Relaxed crystal structures

Cd2Sn2As3P (C2), relaxed in r2SCAN:
{"group": "C2", "cell": {"a": 13.352, "b": 6.103, "c": 6.069, "beta": 116.76}, "sites": [["Cd", "4c", 0.1205, 0, 0.8604], ["Sn", "4c", 0.1243, 0.4882, 0.3773], ["As", "2a", 0, 0.7372, 0], ["As", "4c", 0.2502, 0.7401, 0.7486], ["P", "2b", 0, 0.2543, 0.5]]}

Cs2Zn3SnP4 (Ibam), relaxed in r2SCAN:
{"group": "Ibam", "cell": {"a": 5.849, "b": 11.588, "c": 15.102}, "sites": [["Cs", "8j", 0.2451, 0.3757, 0], ["Sn", "4a", 0, 0, 0.25], ["Zn", "4b", 0.5, 0, 0.25], ["Zn", "8g", 0, 0.2601, 0.25], ["P", "16k", 0.2476, 0.1275, 0.1539]]}
